Relaxed structures from a DFT study of Mg on Al's site next to a vacancy of N in AlN (P63mc)

They can include metastable forms and reference structures, such as a clean host or a free molecule. Learned potentials proposed many of the starting structures, and made any amorphous part.

A periodic cell (Al149MgN149, charge +2), relaxed in DD-r2SCAN (23.6% exact exchange):
299
Lattice="15.468 0 0 -7.734 13.3956 0 0 0 14.8518" pbc="T T T"
Al 0 1.783 -0.001
Al 6.185 1.804 0.002
Al 9.281 1.785 -0.001
Al 12.375 1.775 -0.001
Al -1.517 4.408 -0.001
Al 10.79 4.408 -0.001
Al 1.555 4.463 -0.001
Al 7.717 4.457 0.001
Al 0.013 7.136 0.023
Al 3.099 7.137 -0.001
Al 9.237 7.137 0.01
Al 1.611 9.825 -0.001
Al 4.643 9.824 -0.001
Al -3.109 12.543 0.01
Al 3.102 12.507 -0.001
Al 0.03 12.563 -0.001
Mg -4.845 9.941 0.052
Al -3.103 6.722 0.151
Al -1.186 10.042 0.151
N -0.003 1.788 1.888
N 3.093 1.787 1.887
N 6.189 1.787 1.891
N 9.281 1.785 1.887
N 12.373 1.788 1.887
N -1.55 4.476 1.886
N 1.544 4.467 1.889
N 4.639 4.466 1.889
N 7.733 4.462 1.891
N 10.829 4.475 1.886
N -3.09 7.144 1.905
N -0.003 7.146 1.905
N 3.09 7.146 1.889
N 6.185 7.144 1.887
N 9.279 7.139 1.902
N -1.545 9.819 1.906
N 1.536 9.82 1.886
N 4.637 9.824 1.888
N 7.741 9.817 1.888
N -6.178 12.498 1.888
N -3.09 12.505 1.902
N -0.008 12.495 1.886
N 3.09 12.501 1.887
N 6.188 12.501 1.885
N -4.617 9.809 2.008
Al 1.548 0.892 2.473
Al 4.638 0.904 2.479
Al 7.732 0.901 2.48
Al 10.828 0.892 2.476
Al 13.922 0.89 2.474
Al 0.006 3.566 2.48
Al 3.094 3.572 2.474
Al 6.183 3.574 2.478
Al 9.272 3.569 2.48
Al 12.373 3.566 2.48
Al -1.517 6.238 2.527
Al 1.559 6.244 2.483
Al 7.722 6.247 2.479
Al 10.79 6.243 2.523
Al 4.641 6.25 2.474
Al -3.101 8.934 2.531
Al 0.026 8.911 2.527
Al 3.101 8.927 2.48
Al 6.188 8.929 2.473
Al 9.279 8.926 2.508
Al -4.638 11.612 2.508
Al -1.559 11.645 2.523
Al 1.551 11.613 2.48
Al 4.643 11.61 2.474
Al 7.737 11.607 2.469
N 1.545 0.895 4.362
N 4.641 0.895 4.367
N 7.733 0.891 4.365
N 10.826 0.893 4.364
N 13.919 0.894 4.362
N -0.003 3.575 4.365
N 3.091 3.574 4.363
N 6.186 3.572 4.365
N 9.282 3.573 4.365
N 12.374 3.573 4.365
N 7.732 6.249 4.367
N -1.55 6.252 4.396
N 1.544 6.252 4.369
N 4.637 6.252 4.363
N 10.834 6.254 4.395
N -3.075 8.919 4.409
N -0.003 8.932 4.396
N 3.089 8.931 4.365
N 6.184 8.93 4.362
N 9.277 8.926 4.398
N -4.638 11.614 4.398
N -1.547 11.602 4.395
N 1.545 11.609 4.365
N 4.638 11.61 4.362
N 7.733 11.609 4.361
Al -0.002 1.784 4.948
Al 3.091 1.789 4.949
Al 4.638 4.466 4.949
Al 6.183 7.145 4.949
Al 4.641 9.825 4.948
Al 6.186 12.503 4.946
Al 6.186 1.789 4.951
Al 9.282 1.785 4.951
Al 12.374 1.782 4.951
Al -1.547 4.452 4.963
Al 1.548 4.462 4.953
Al 7.73 4.463 4.951
Al 10.827 4.454 4.961
Al -3.092 7.142 5
Al 0.01 7.138 4.973
Al 3.096 7.144 4.953
Al 9.267 7.141 4.967
Al -4.64 9.823 4.965
Al -1.545 9.822 5
Al 1.558 9.83 4.963
Al 7.724 9.827 4.952
Al -6.196 12.508 4.952
Al -3.098 12.515 4.967
Al 0.009 12.508 4.961
Al 3.097 12.504 4.951
N -0.004 1.787 6.837
N 3.091 1.789 6.837
N 6.188 1.787 6.84
N 9.281 1.785 6.84
N 12.373 1.786 6.84
N -1.549 4.46 6.847
N 1.544 4.465 6.842
N 4.638 4.466 6.838
N 7.733 4.463 6.84
N 10.827 4.458 6.845
N 3.092 7.145 6.842
N 6.183 7.144 6.837
N 9.274 7.138 6.85
N 1.549 9.827 6.847
N 4.637 9.825 6.837
N 7.725 9.827 6.84
N -6.195 12.507 6.84
N -3.092 12.51 6.85
N 0.005 12.505 6.844
N 3.092 12.503 6.84
N 6.183 12.504 6.836
N 0.003 7.142 6.854
N -3.094 7.151 6.902
N -4.633 9.819 6.881
N -1.553 9.82 6.902
Al 1.543 0.899 7.42
Al 4.638 0.906 7.424
Al 7.734 0.9 7.425
Al 10.827 0.892 7.424
Al 13.92 0.892 7.422
Al 0.003 3.567 7.426
Al 3.094 3.573 7.424
Al 6.184 3.574 7.422
Al 9.274 3.568 7.425
Al 12.373 3.564 7.43
Al -1.532 6.236 7.428
Al 1.556 6.245 7.43
Al 4.639 6.25 7.424
Al 7.721 6.246 7.424
Al 10.808 6.235 7.423
Al 0.02 8.924 7.428
Al 3.099 8.93 7.426
Al 6.179 8.929 7.42
Al 9.26 8.926 7.413
Al -4.648 11.629 7.413
Al -1.543 11.633 7.423
Al 1.552 11.614 7.43
Al 4.64 11.611 7.422
Al 7.726 11.614 7.421
Al -3.1 8.934 7.474
N 1.544 0.904 9.309
N 4.638 0.904 9.312
N 7.733 0.9 9.315
N 10.826 0.893 9.316
N 13.919 0.894 9.314
N 0.003 3.57 9.317
N 3.093 3.574 9.314
N 6.183 3.574 9.312
N 9.274 3.568 9.315
N 12.373 3.571 9.322
N -1.529 6.234 9.317
N 1.549 6.249 9.32
N 7.723 6.247 9.312
N 10.807 6.231 9.31
N 4.637 6.25 9.314
N 0.023 8.923 9.317
N 3.096 8.928 9.317
N 6.176 8.927 9.309
N 9.253 8.924 9.303
N -4.649 11.636 9.303
N -1.54 11.636 9.31
N 1.546 11.611 9.322
N 4.638 11.61 9.314
N 7.729 11.612 9.31
N -3.1 8.933 9.49
Al -3.098 7.043 9.843
Al -1.462 9.877 9.843
Al -0.002 1.784 9.897
Al 3.09 1.792 9.898
Al 6.184 1.794 9.896
Al 9.281 1.785 9.896
Al 12.374 1.78 9.9
Al -1.54 4.443 9.902
Al 10.815 4.443 9.9
Al 1.551 4.462 9.899
Al 4.638 4.466 9.897
Al 7.725 4.463 9.896
Al 0.014 7.136 9.9
Al 3.098 7.142 9.899
Al 6.18 7.143 9.898
Al 9.26 7.135 9.888
Al 1.569 9.828 9.902
Al 4.64 9.825 9.897
Al 7.705 9.828 9.892
Al -4.742 9.881 9.852
Al -6.206 12.524 9.892
Al -3.096 12.524 9.889
Al 0.012 12.523 9.9
Al 3.098 12.505 9.9
Al 6.183 12.504 9.898
Al -3.105 8.936 11.653
N -0.005 1.788 11.786
N 3.092 1.788 11.789
N 6.186 1.79 11.786
N 9.282 1.785 11.787
N 12.373 1.786 11.793
N -1.548 4.466 11.797
N 1.545 4.468 11.792
N 4.638 4.466 11.788
N 7.73 4.463 11.786
N 10.825 4.463 11.795
N -3.098 7.12 11.769
N -0.007 7.147 11.797
N 3.09 7.144 11.792
N 6.184 7.144 11.789
N 9.278 7.133 11.773
N -4.674 9.842 11.78
N -1.529 9.838 11.77
N 1.545 9.823 11.797
N 4.636 9.826 11.787
N 7.72 9.827 11.775
N -6.197 12.512 11.775
N -3.086 12.509 11.773
N 0 12.505 11.795
N 3.092 12.503 11.793
N 6.184 12.504 11.79
Al 1.543 0.899 12.371
Al 4.64 0.903 12.373
Al 7.731 0.905 12.364
Al 10.827 0.893 12.372
Al 13.921 0.891 12.372
Al 0.006 3.566 12.367
Al 3.095 3.573 12.373
Al 6.182 3.575 12.372
Al 9.269 3.568 12.364
Al 12.371 3.566 12.37
Al -1.542 6.246 12.357
Al 1.552 6.248 12.375
Al 4.639 6.249 12.373
Al 7.724 6.245 12.373
Al 10.807 6.246 12.354
Al 0.006 8.928 12.357
Al 3.101 8.927 12.367
Al 6.18 8.93 12.371
Al 9.244 8.912 12.37
Al -4.643 11.65 12.37
Al -1.553 11.629 12.354
Al 1.55 11.614 12.37
Al 4.642 11.609 12.372
Al 7.732 11.61 12.369
N 9.173 8.849 14.215
N -4.624 11.742 14.215
N 1.539 0.917 14.261
N 4.654 0.916 14.265
N 7.733 0.913 14.259
N 10.824 0.894 14.265
N 13.92 0.894 14.265
N 0.011 3.569 14.26
N 3.093 3.578 14.263
N 6.181 3.575 14.263
N 9.263 3.562 14.258
N 12.372 3.58 14.271
N -1.539 6.245 14.262
N 4.634 6.248 14.263
N 7.72 6.227 14.265
N 10.809 6.237 14.259
N 1.538 6.256 14.27
N 0.008 8.926 14.262
N 3.102 8.921 14.26
N 6.162 8.924 14.261
N -1.544 11.632 14.259
N 1.538 11.607 14.272
N 4.638 11.609 14.265
N 7.742 11.604 14.265
Al 3.094 1.794 14.846
Al 4.638 4.466 14.85
Al 6.179 7.139 14.846
Al 7.704 9.806 14.841
Al -6.188 12.536 14.841
Al 6.192 12.499 14.847

A periodic cell (Al149MgN149, charge +1, net moment 1 μB), relaxed in DD-r2SCAN (23.6% exact exchange):
299
Lattice="15.468 0 0 -7.734 13.3956 0 0 0 14.8518" pbc="T T T"
Al -0.003 1.787 0.001
Al 6.188 1.797 0.003
Al 9.281 1.785 0.001
Al 12.373 1.781 0
Al -1.538 4.439 0.005
Al 10.814 4.444 0.004
Al 1.55 4.463 0
Al 4.639 4.465 -0.001
Al 7.725 4.459 0.003
Al 0.011 7.138 0.014
Al 3.096 7.142 0
Al 9.247 7.142 0.006
Al 1.573 9.828 0.005
Al 4.637 9.825 0.001
Mg -4.707 9.861 0.003
Al -3.109 12.532 0.006
Al 0.011 12.524 0.004
Al 3.097 12.505 0
Al -3.09 6.968 0.069
Al -1.393 9.908 0.069
N -0.003 1.788 1.891
N 3.093 1.787 1.889
N 6.188 1.787 1.893
N 9.28 1.786 1.89
N 12.373 1.788 1.89
N -1.548 4.471 1.892
N 1.544 4.466 1.89
N 4.639 4.465 1.89
N 7.733 4.463 1.893
N 10.828 4.471 1.892
N -3.09 7.145 1.9
N -0.002 7.145 1.899
N 3.091 7.145 1.89
N 6.186 7.144 1.889
N 9.279 7.139 1.899
N -1.546 9.818 1.9
N 1.541 9.821 1.892
N 4.636 9.824 1.891
N 7.736 9.82 1.892
N -6.183 12.501 1.892
N -3.091 12.505 1.899
N -0.005 12.499 1.892
N 3.091 12.502 1.89
N 6.187 12.502 1.889
N -4.623 9.813 2.005
Al 1.547 0.891 2.473
Al 4.638 0.899 2.478
Al 7.732 0.897 2.478
Al 10.827 0.893 2.476
Al 13.921 0.891 2.474
Al 0.003 3.569 2.479
Al 3.094 3.571 2.474
Al 6.185 3.573 2.478
Al 9.276 3.571 2.478
Al 12.373 3.569 2.479
Al -1.532 6.243 2.504
Al 1.554 6.247 2.48
Al 7.728 6.249 2.478
Al 10.808 6.248 2.499
Al 4.641 6.251 2.474
Al -3.101 8.934 2.519
Al 0.014 8.921 2.504
Al 3.097 8.929 2.479
Al 6.188 8.931 2.473
Al 9.284 8.931 2.494
Al -4.64 11.605 2.494
Al -1.555 11.627 2.499
Al 1.548 11.611 2.479
Al 4.641 11.61 2.474
Al 7.737 11.607 2.471
N 1.545 0.896 4.364
N 4.641 0.895 4.368
N 7.733 0.892 4.367
N 10.826 0.893 4.366
N 13.919 0.894 4.364
N -0.002 3.574 4.367
N 3.092 3.573 4.365
N 6.186 3.572 4.367
N 9.281 3.572 4.367
N 12.374 3.572 4.367
N 7.732 6.249 4.368
N -1.549 6.251 4.384
N 1.545 6.252 4.369
N 4.638 6.251 4.365
N 10.832 6.254 4.383
N -3.077 8.92 4.403
N -0.001 8.931 4.384
N 3.091 8.93 4.367
N 6.183 8.93 4.364
N 9.274 8.925 4.391
N -4.64 11.618 4.391
N -1.547 11.603 4.383
N 1.546 11.609 4.367
N 4.638 11.61 4.364
N 7.733 11.61 4.364
Al -0.002 1.785 4.948
Al 3.091 1.788 4.948
Al 4.639 4.466 4.95
Al 6.184 7.145 4.948
Al -4.641 9.823 4.949
Al 4.64 9.825 4.948
Al 6.186 12.503 4.947
Al 6.186 1.788 4.951
Al 9.281 1.785 4.951
Al 12.374 1.783 4.951
Al -1.547 4.457 4.957
Al 1.547 4.463 4.952
Al 7.731 4.464 4.951
Al 10.826 4.459 4.955
Al -3.092 7.142 4.983
Al 0.005 7.141 4.963
Al 3.095 7.144 4.952
Al 9.272 7.142 4.959
Al -1.545 9.822 4.983
Al 1.553 9.827 4.957
Al 7.727 9.825 4.951
Al -6.193 12.507 4.951
Al -3.097 12.51 4.959
Al 0.004 12.505 4.955
Al 3.095 12.504 4.951
N -0.003 1.787 6.839
N 3.091 1.788 6.839
N 6.188 1.787 6.841
N 9.28 1.786 6.841
N 12.372 1.786 6.841
N -1.548 4.462 6.845
N 1.545 4.465 6.842
N 4.638 4.466 6.84
N 7.733 4.463 6.841
N 10.827 4.461 6.843
N 0.002 7.143 6.849
N 3.092 7.145 6.842
N 6.184 7.144 6.839
N 9.276 7.139 6.847
N 1.548 9.826 6.845
N 4.637 9.825 6.839
N 7.727 9.826 6.841
N -6.193 12.506 6.841
N -3.092 12.508 6.847
N 0.003 12.505 6.843
N 3.092 12.503 6.841
N 6.183 12.504 6.838
N -3.094 7.147 6.882
N -4.636 9.82 6.863
N -1.55 9.821 6.882
Al 1.544 0.897 7.422
Al 4.638 0.902 7.424
Al 7.734 0.897 7.425
Al 10.827 0.893 7.425
Al 13.92 0.892 7.424
Al 0.001 3.568 7.425
Al 3.093 3.572 7.425
Al 6.185 3.573 7.424
Al 9.276 3.569 7.425
Al 12.372 3.567 7.428
Al -1.537 6.241 7.426
Al 1.553 6.247 7.428
Al 7.725 6.248 7.424
Al 10.815 6.24 7.422
Al 4.64 6.25 7.425
Al 0.013 8.926 7.426
Al 3.097 8.93 7.425
Al 6.182 8.93 7.422
Al 9.268 8.929 7.414
Al -4.646 11.621 7.414
Al -1.544 11.625 7.422
Al 1.549 11.613 7.428
Al 4.64 11.61 7.424
Al 7.728 11.613 7.421
Al -3.099 8.933 7.454
N 1.544 0.901 9.311
N 4.638 0.9 9.312
N 7.733 0.897 9.316
N 10.826 0.893 9.317
N 13.919 0.894 9.315
N 0.001 3.571 9.317
N 3.093 3.574 9.316
N 6.184 3.573 9.314
N 9.276 3.57 9.316
N 12.373 3.572 9.32
N -1.536 6.241 9.317
N 1.549 6.25 9.319
N 7.726 6.248 9.312
N 10.815 6.238 9.311
N 4.638 6.25 9.316
N 0.014 8.926 9.317
N 3.095 8.929 9.317
N 6.179 8.928 9.311
N 9.264 8.927 9.307
N -4.647 11.625 9.307
N -1.542 11.626 9.311
N 1.546 11.61 9.32
N 4.638 11.61 9.315
N 7.729 11.612 9.31
N -3.098 8.932 9.42
Al -0.002 1.785 9.899
Al 3.091 1.789 9.9
Al 6.185 1.791 9.898
Al 9.28 1.786 9.9
Al 12.373 1.782 9.901
Al -1.543 4.451 9.901
Al 1.549 4.462 9.9
Al 4.639 4.465 9.899
Al 7.728 4.464 9.898
Al 10.82 4.452 9.901
Al -3.097 7.084 9.854
Al 0.009 7.138 9.898
Al 3.097 7.143 9.9
Al 6.182 7.144 9.9
Al 9.267 7.139 9.89
Al 1.561 9.827 9.901
Al 4.64 9.825 9.899
Al 7.715 9.828 9.893
Al -4.702 9.858 9.866
Al -1.497 9.856 9.854
Al -6.201 12.516 9.893
Al -3.096 12.516 9.89
Al 0.007 12.515 9.901
Al 3.096 12.504 9.901
Al 6.184 12.504 9.9
N -0.005 1.789 11.789
N 3.091 1.786 11.791
N 6.187 1.788 11.788
N 9.28 1.786 11.791
N 12.372 1.787 11.793
N -1.549 4.465 11.794
N 1.544 4.466 11.792
N 4.638 4.466 11.79
N 7.732 4.463 11.788
N 10.826 4.465 11.795
N -3.095 7.12 11.776
N -0.003 7.146 11.793
N 3.091 7.145 11.792
N 6.185 7.145 11.791
N 9.279 7.135 11.774
N -4.668 9.839 11.792
N -1.527 9.836 11.776
N 1.545 9.824 11.794
N 4.635 9.825 11.789
N 7.721 9.828 11.776
N -6.198 12.511 11.776
N -3.087 12.508 11.774
N -0.001 12.504 11.795
N 3.091 12.503 11.793
N 6.183 12.504 11.791
Al -3.099 8.933 11.886
Al 1.542 0.897 12.376
Al 4.64 0.9 12.376
Al 7.732 0.9 12.373
Al 10.826 0.893 12.375
Al 13.92 0.892 12.375
Al 0.002 3.568 12.374
Al 3.094 3.572 12.375
Al 6.184 3.573 12.375
Al 9.274 3.57 12.373
Al 12.372 3.568 12.375
Al -1.537 6.243 12.366
Al 1.552 6.248 12.376
Al 7.727 6.247 12.376
Al 10.808 6.246 12.366
Al 4.64 6.25 12.375
Al 0.012 8.925 12.366
Al 3.098 8.929 12.374
Al 6.181 8.932 12.376
Al 9.243 8.914 12.38
Al -4.645 11.65 12.38
Al -1.553 11.628 12.366
Al 1.549 11.613 12.375
Al 4.64 11.61 12.376
Al 7.732 11.61 12.373
N 9.183 8.859 14.223
N -4.628 11.729 14.223
N 1.537 0.913 14.265
N 4.653 0.914 14.266
N 7.733 0.897 14.266
N 10.825 0.894 14.267
N 13.918 0.895 14.267
N 0 3.576 14.265
N 3.092 3.576 14.266
N 6.185 3.573 14.266
N 9.276 3.57 14.266
N 12.372 3.577 14.27
N 4.635 6.249 14.266
N 7.722 6.229 14.266
N -1.542 6.252 14.263
N 1.542 6.254 14.268
N 10.825 6.257 14.263
N 0.002 8.925 14.263
N 3.09 8.927 14.265
N 6.164 8.928 14.265
N -1.554 11.608 14.263
N 1.541 11.608 14.27
N 4.637 11.61 14.267
N 7.736 11.608 14.265
Al 3.092 1.79 14.848
Al 6.183 7.143 14.848
Al 7.721 9.811 14.846
Al -6.183 12.519 14.846
Al 6.19 12.5 14.85

A periodic cell (Al149MgN149), relaxed in DD-r2SCAN (23.6% exact exchange):
299
Lattice="15.468 0 0 -7.734 13.3956 0 0 0 14.8518" pbc="T T T"
Al -0.006 1.791 0.002
Al 6.189 1.793 0.004
Al 9.28 1.786 0.001
Al 12.372 1.786 0.001
Al -1.547 4.459 0.003
Al 1.547 4.463 0
Al 4.64 4.465 0
Al 7.729 4.459 0.004
Al 10.826 4.467 0.002
Al 0.009 7.139 0.003
Al 3.095 7.144 0
Al 9.254 7.144 0.001
Al 1.551 9.826 0.003
Al 4.633 9.825 0.002
Al -3.107 12.525 0.001
Al -0.003 12.502 0.001
Al 3.092 12.504 0.001
Al 6.189 12.501 -0.001
N -0.004 1.79 1.893
N 3.092 1.787 1.891
N 6.188 1.788 1.895
N 9.279 1.786 1.892
N 12.371 1.788 1.891
N -1.549 4.469 1.891
N 1.545 4.466 1.892
N 4.639 4.465 1.892
N 7.732 4.463 1.895
N 10.828 4.47 1.891
N 0 7.144 1.891
N 3.091 7.145 1.892
N 6.185 7.144 1.891
N 9.276 7.14 1.895
N -3.091 7.155 1.877
N -1.555 9.815 1.877
N 1.541 9.823 1.891
N 4.635 9.824 1.893
N 7.73 9.823 1.894
N -6.189 12.505 1.894
N -3.093 12.508 1.895
N -0.005 12.499 1.891
N 3.09 12.503 1.891
N 6.184 12.504 1.892
N -4.63 9.817 2.002
Al 1.545 0.892 2.474
Al 4.639 0.894 2.477
Al 7.732 0.893 2.476
Al 10.826 0.893 2.476
Al 13.919 0.893 2.475
Al -0.001 3.573 2.477
Al 3.093 3.571 2.475
Al 6.186 3.573 2.478
Al 9.279 3.573 2.476
Al 12.372 3.573 2.477
Al 1.548 6.25 2.478
Al -1.545 6.252 2.479
Al 4.64 6.251 2.475
Al 7.731 6.251 2.477
Al 10.821 6.257 2.475
Al -3.103 8.935 2.504
Al -0.001 8.927 2.479
Al 3.092 8.93 2.477
Al 6.187 8.932 2.474
Al 9.285 8.933 2.484
Al -4.641 11.603 2.483
Al -1.556 11.612 2.475
Al 1.544 11.61 2.477
Al 4.639 11.61 2.475
Al 7.736 11.608 2.472
N 1.544 0.897 4.367
N 4.641 0.895 4.369
N 7.733 0.892 4.367
N 10.826 0.893 4.367
N 13.918 0.894 4.366
N -0.002 3.574 4.367
N 3.092 3.573 4.366
N 6.186 3.573 4.368
N 9.281 3.573 4.367
N 12.373 3.573 4.367
N 7.731 6.249 4.369
N -1.549 6.251 4.367
N 1.544 6.252 4.368
N 4.638 6.251 4.366
N 10.83 6.254 4.367
N -3.079 8.921 4.391
N -0.002 8.931 4.367
N 3.09 8.93 4.367
N 6.182 8.93 4.367
N 9.269 8.924 4.383
N -4.641 11.622 4.383
N -1.548 11.605 4.367
N 1.545 11.609 4.367
N 4.637 11.61 4.366
N 7.732 11.61 4.368
Al -0.002 1.787 4.949
Al 3.092 1.787 4.949
Al 6.185 7.145 4.949
Al -4.643 9.824 4.934
Al 4.638 9.824 4.949
Al 6.186 12.503 4.948
Al 6.186 1.787 4.951
Al 9.28 1.786 4.951
Al 12.373 1.786 4.951
Al -1.548 4.464 4.952
Al 1.546 4.465 4.951
Al 4.639 4.466 4.95
Al 7.732 4.465 4.951
Al 10.827 4.466 4.95
Al -3.093 7.142 4.965
Al -0.001 7.144 4.953
Al 3.093 7.144 4.951
Al 9.277 7.144 4.954
Al -1.545 9.823 4.965
Al 1.546 9.824 4.952
Al 7.73 9.823 4.953
Al -6.19 12.505 4.952
Al -3.096 12.505 4.954
Al -0.002 12.502 4.95
Al 3.092 12.503 4.951
N -0.003 1.787 6.841
N 3.092 1.787 6.84
N 6.187 1.787 6.842
N 9.28 1.786 6.842
N 12.372 1.787 6.842
N -1.548 4.466 6.843
N 1.545 4.465 6.842
N 4.639 4.466 6.842
N 7.733 4.464 6.841
N 10.827 4.465 6.842
N -0.001 7.144 6.845
N 3.092 7.144 6.842
N 6.185 7.144 6.84
N 9.28 7.142 6.847
N -4.64 9.823 6.839
N 1.545 9.823 6.843
N 4.638 9.824 6.841
N 7.73 9.824 6.845
N -6.19 12.504 6.845
N -3.092 12.503 6.847
N -0.001 12.503 6.842
N 3.091 12.503 6.842
N 6.184 12.504 6.84
N -3.094 7.142 6.855
N -1.545 9.824 6.855
Al 1.545 0.894 7.424
Al 4.639 0.895 7.424
Al 7.733 0.894 7.425
Al 10.826 0.893 7.426
Al 13.92 0.893 7.425
Al -0.001 3.571 7.425
Al 3.093 3.572 7.426
Al 6.186 3.572 7.425
Al 9.279 3.572 7.425
Al 12.373 3.571 7.426
Al -1.546 6.249 7.429
Al 10.825 6.249 7.428
Al 1.548 6.25 7.426
Al 4.64 6.251 7.426
Al 7.731 6.25 7.424
Al -3.099 8.933 7.428
Al 0.002 8.93 7.43
Al 3.094 8.93 7.426
Al 6.185 8.93 7.424
Al 9.281 8.932 7.422
Al -4.643 11.608 7.422
Al -1.546 11.613 7.428
Al 1.546 11.611 7.426
Al 4.639 11.61 7.425
Al 7.73 11.611 7.423
N 1.546 0.896 9.314
N 4.639 0.896 9.313
N 7.733 0.893 9.317
N 10.826 0.893 9.317
N 13.919 0.894 9.316
N -0.001 3.572 9.317
N 3.093 3.572 9.317
N 6.186 3.572 9.315
N 9.28 3.572 9.317
N 12.373 3.572 9.318
N 10.828 6.249 9.319
N -1.546 6.25 9.322
N 1.547 6.25 9.317
N 4.639 6.251 9.317
N 7.73 6.25 9.313
N -3.096 8.931 9.331
N 0.001 8.929 9.322
N 3.092 8.93 9.317
N 6.184 8.929 9.314
N 9.282 8.932 9.319
N -4.642 11.607 9.319
N -1.545 11.61 9.319
N 1.546 11.61 9.318
N 4.638 11.61 9.316
N 7.73 11.611 9.311
Al -0.001 1.785 9.9
Al 3.092 1.786 9.901
Al 6.185 1.787 9.9
Al 9.279 1.786 9.901
Al 12.373 1.785 9.901
Al -1.547 4.461 9.901
Al 1.547 4.463 9.901
Al 4.64 4.465 9.901
Al 7.732 4.465 9.9
Al 10.825 4.463 9.902
Al -3.095 7.139 9.891
Al 0.003 7.142 9.9
Al 3.095 7.144 9.901
Al 6.186 7.145 9.901
Al 9.276 7.143 9.895
Al -4.647 9.827 9.911
Al -1.543 9.827 9.891
Al 1.55 9.825 9.901
Al 4.64 9.824 9.9
Al 7.729 9.826 9.896
Al -6.192 12.505 9.896
Al -3.095 12.507 9.895
Al 0.001 12.505 9.902
Al 3.094 12.503 9.901
Al 6.186 12.503 9.901
N -0.004 1.788 11.79
N 3.092 1.786 11.792
N 6.188 1.788 11.79
N 9.28 1.786 11.793
N 12.372 1.787 11.793
N -1.548 4.464 11.792
N 1.546 4.465 11.792
N 4.639 4.465 11.792
N 7.733 4.463 11.79
N 10.827 4.466 11.795
N -3.091 7.14 11.799
N 0.002 7.143 11.792
N 3.093 7.145 11.792
N 6.186 7.145 11.792
N 9.278 7.134 11.778
N -4.636 9.82 11.828
N -1.542 9.823 11.799
N 1.547 9.824 11.792
N 4.637 9.825 11.79
N 7.725 9.828 11.778
N -6.196 12.507 11.778
N -3.087 12.509 11.778
N -0.001 12.502 11.795
N 3.091 12.503 11.793
N 6.184 12.504 11.792
Al -3.081 8.923 12.316
Al 1.543 0.893 12.379
Al 4.641 0.896 12.378
Al 7.732 0.895 12.376
Al 10.826 0.893 12.376
Al 13.92 0.892 12.377
Al 0 3.57 12.376
Al 3.094 3.571 12.377
Al 6.186 3.572 12.377
Al 9.278 3.572 12.376
Al 12.373 3.571 12.377
Al -1.538 6.244 12.371
Al 1.551 6.248 12.376
Al 7.731 6.248 12.378
Al 4.641 6.251 12.377
Al 10.816 6.251 12.372
Al 0.01 8.925 12.371
Al 3.096 8.93 12.376
Al 6.185 8.933 12.379
Al 9.254 8.917 12.387
Al -4.642 11.639 12.387
Al -1.553 11.619 12.372
Al 1.547 11.611 12.377
Al 4.64 11.61 12.377
Al 7.734 11.609 12.376
N 9.181 8.863 14.229
N -4.633 11.729 14.229
N 1.534 0.913 14.268
N 4.653 0.915 14.267
N 7.733 0.891 14.268
N 10.825 0.894 14.268
N 13.916 0.896 14.268
N -0.004 3.578 14.267
N 3.092 3.575 14.267
N 6.186 3.572 14.267
N 9.282 3.574 14.268
N 12.372 3.576 14.269
N 4.636 6.25 14.267
N 7.721 6.229 14.267
N -1.54 6.252 14.263
N 1.547 6.25 14.267
N 10.831 6.267 14.265
N 0.002 8.923 14.263
N 3.086 8.93 14.267
N 6.163 8.93 14.267
N -1.559 11.597 14.265
N 1.542 11.608 14.268
N 4.635 11.611 14.268
N 7.732 11.61 14.267
Al 3.092 1.787 14.849
Al 6.185 7.144 14.849
Mg -4.649 9.828 14.831
Al 7.726 9.812 14.848
Al -6.182 12.514 14.848
Al -3.079 7.119 14.85
Al -1.518 9.823 14.85
